Relaxed structures: I4/mmm In(001) on P-42m AgIn5Se8(001)

13 cells of In(001) on 4 of AgIn5Se8(001), with [2-30] along [010]; the film is strained by −2.6% and −2.6% in the plane and +5.6% along its normal. The learned potential PET-MAD placed the film on the substrate, for up to three pairs of terminations. DFT then relaxed up to 6 Å on each side of the interface, with the rest of the substrate held and the rest of the film rigid, and the same atoms of each slab alone.

The interface (Ag8In105Se64), relaxed in r2SCAN+rVV10:
177
Lattice="0 11.6184 0 -11.6184 0 0 0 0 48" pbc="T T F"
Ag -0.003 0.003 7.069
Ag -0.003 5.813 7.069
Se -7.252 1.457 7.207
Se -4.375 4.37 7.202
Se -7.252 7.266 7.207
Se -4.375 10.179 7.202
Se -1.731 1.735 7.266
Se -9.887 4.085 7.265
Se -1.731 7.544 7.266
Se -9.887 9.894 7.265
In -5.807 2.91 8.708
In -5.807 8.72 8.708
In -8.605 0.021 8.764
In -11.617 2.909 8.811
In -8.605 5.831 8.764
In -3.013 5.795 8.761
In -11.617 8.718 8.811
In -3.013 11.604 8.761
Se -10.284 1.287 10.44
Se -1.339 4.527 10.44
Se -10.284 7.096 10.44
Se -1.339 10.336 10.44
Se -4.516 1.35 10.461
Se -7.105 4.465 10.463
Se -4.516 7.16 10.461
Se -7.105 10.274 10.463
In -8.714 2.905 11.773
In -2.905 2.905 11.773
In -8.714 8.714 11.773
In -2.905 8.714 11.773
Se -7.115 1.306 13.08
Se -1.306 1.306 13.08
Se -10.313 4.504 13.08
Se -4.504 4.504 13.08
Se -7.115 7.115 13.08
Se -1.306 7.115 13.08
Se -10.313 10.313 13.08
Se -4.504 10.313 13.08
In -8.714 0 14.761
In -2.905 0 14.761
In -5.809 2.905 14.761
In 0 2.905 14.761
In -8.714 5.809 14.761
In -2.905 5.809 14.761
In -5.809 8.714 14.761
In 0 8.714 14.761
Se -10.017 1.601 16.276
Se -4.208 1.601 16.276
Se -7.41 4.208 16.276
Se -1.601 4.208 16.276
Se -10.017 7.41 16.276
Se -4.208 7.41 16.276
Se -7.41 10.017 16.276
Se -1.601 10.017 16.276
Ag -5.809 0 17.64
Ag 0 0 17.64
Ag -5.809 5.809 17.64
Ag 0 5.809 17.64
Se -7.41 1.601 19.003
Se -1.601 1.601 19.003
Se -10.017 4.208 19.003
Se -4.208 4.208 19.003
Se -7.41 7.41 19.003
Se -1.601 7.41 19.003
Se -10.017 10.017 19.003
Se -4.208 10.017 19.003
In -8.714 0 20.518
In -2.905 0 20.518
In -5.809 2.905 20.518
In 0 2.905 20.518
In -8.714 5.809 20.518
In -2.905 5.809 20.518
In -5.809 8.714 20.518
In 0 8.714 20.518
Se -10.313 1.306 22.199
Se -4.504 1.306 22.199
Se -7.115 4.504 22.199
Se -1.306 4.504 22.199
Se -10.313 7.115 22.199
Se -4.504 7.115 22.199
Se -7.115 10.313 22.199
Se -1.306 10.313 22.199
In -8.714 2.905 23.506
In -2.905 2.905 23.506
In -8.714 8.714 23.506
In -2.905 8.714 23.506
Se -7.138 7.099 24.831
Se -1.3 7.146 24.841
Se -10.313 10.294 24.84
Se -7.12 1.336 24.868
Se -1.332 1.323 24.881
Se -10.273 4.49 24.877
Se -4.486 4.468 24.887
Se -4.458 10.33 24.852
In -0.006 2.925 26.538
In -2.862 5.805 26.519
In -11.601 8.719 26.541
In -5.794 8.709 26.457
In -8.713 11.617 26.502
In -2.907 0.027 26.593
In -5.796 2.892 26.59
In -8.682 5.813 26.571
Se -4.125 7.496 28.002
Se -7.532 9.862 27.979
Se -9.982 1.628 28.065
Se -1.68 4.124 28.085
Se -7.203 4.404 28.149
Se -10.397 7.032 28.058
Se -1.337 10.252 28.115
Se -4.524 1.285 28.168
Ag -5.498 5.937 29.708
Ag -6.071 11.089 29.857
In -11.33 0.127 30.172
In -0.447 5.104 30.628
In -4.448 3.545 30.756
In -10.202 7.726 30.945
In -1.812 2.088 31.04
In -9.586 3.348 30.971
In -6.992 1.794 31.102
In -3.092 6.513 31.232
In -5.838 8.503 31.16
In -1.339 9.051 31.174
In -8.721 10.492 31.167
In -3.638 11.089 31.209
In -7.768 5.909 31.362
In -11.56 2.767 33.442
In -6.269 10.933 33.4
In -9.054 0.975 33.52
In -4.466 1.846 33.482
In -2.613 4.384 33.514
In -5.339 6.175 33.521
In -1.727 0.077 33.618
In -7.155 3.626 33.602
In -9.886 5.454 33.621
In -8.002 8.226 33.577
In -3.682 8.926 33.588
In -10.805 9.89 33.58
In -0.91 7.101 33.667
In -11.131 0.472 36.055
In -6.662 1.365 36.055
In -2.193 2.259 36.055
In -9.343 3.153 36.055
In -4.875 4.047 36.055
In -0.406 4.94 36.055
In -7.556 5.834 36.055
In -3.087 6.728 36.055
In -10.237 7.622 36.055
In -5.768 8.515 36.055
In -1.3 9.409 36.055
In -8.449 10.303 36.055
In -3.981 11.196 36.055
In -1.749 0.019 38.5
In -8.899 0.913 38.5
In -4.43 1.806 38.5
In -11.58 2.7 38.5
In -7.111 3.594 38.5
In -2.643 4.487 38.5
In -9.792 5.381 38.5
In -5.324 6.275 38.5
In -0.855 7.169 38.5
In -8.005 8.062 38.5
In -3.536 8.956 38.5
In -10.686 9.85 38.5
In -6.217 10.744 38.5
In -11.133 0.469 40.949
In -6.664 1.363 40.949
In -2.196 2.256 40.949
In -9.345 3.15 40.949
In -4.877 4.044 40.949
In -0.408 4.938 40.949
In -7.558 5.831 40.949
In -3.089 6.725 40.949
In -10.239 7.619 40.949
In -5.771 8.512 40.949
In -1.302 9.406 40.949
In -8.452 10.3 40.949
In -3.983 11.194 40.949

The strained slab of I4/mmm In(001) alone (In65), relaxed in r2SCAN+rVV10:
65
Lattice="0 11.6184 0 -11.6184 0 0 0 0 23.04" pbc="T T F"
In -11.2 0.493 6.571
In -6.729 1.386 6.574
In -2.26 2.281 6.572
In -9.412 3.173 6.573
In -4.942 4.066 6.572
In -0.476 4.964 6.573
In -7.622 5.854 6.569
In -3.158 6.75 6.572
In -10.303 7.643 6.57
In -5.838 8.537 6.574
In -1.367 9.428 6.574
In -8.517 10.324 6.572
In -4.049 11.217 6.574
In -1.814 0.045 9.003
In -8.963 0.939 9.003
In -4.493 1.834 9.004
In -0.025 2.726 9.004
In -7.176 3.62 9.004
In -2.706 4.516 9.004
In -9.856 5.407 9.002
In -5.389 6.3 9.004
In -0.917 7.196 9.005
In -8.07 8.088 9.003
In -3.6 8.981 9.004
In -10.749 9.878 9.004
In -6.28 10.77 9.006
In -11.153 0.492 11.518
In -6.685 1.386 11.518
In -2.216 2.279 11.518
In -9.366 3.173 11.518
In -4.897 4.067 11.518
In -0.429 4.96 11.518
In -7.578 5.854 11.518
In -3.11 6.748 11.518
In -10.26 7.642 11.518
In -5.791 8.535 11.518
In -1.322 9.429 11.518
In -8.472 10.323 11.518
In -4.003 11.216 11.518
In -1.771 0.039 13.963
In -8.921 0.933 13.963
In -4.453 1.826 13.963
In -11.602 2.72 13.963
In -7.134 3.614 13.963
In -2.665 4.508 13.963
In -9.815 5.401 13.963
In -5.346 6.295 13.963
In -0.878 7.189 13.963
In -8.027 8.082 13.963
In -3.559 8.976 13.963
In -10.709 9.87 13.963
In -6.24 10.764 13.963
In -11.155 0.489 16.413
In -6.687 1.383 16.413
In -2.218 2.276 16.413
In -9.368 3.17 16.413
In -4.899 4.064 16.413
In -0.431 4.958 16.413
In -7.58 5.851 16.413
In -3.112 6.745 16.413
In -10.262 7.639 16.413
In -5.793 8.533 16.413
In -1.325 9.426 16.413
In -8.474 10.32 16.413
In -4.006 11.214 16.413
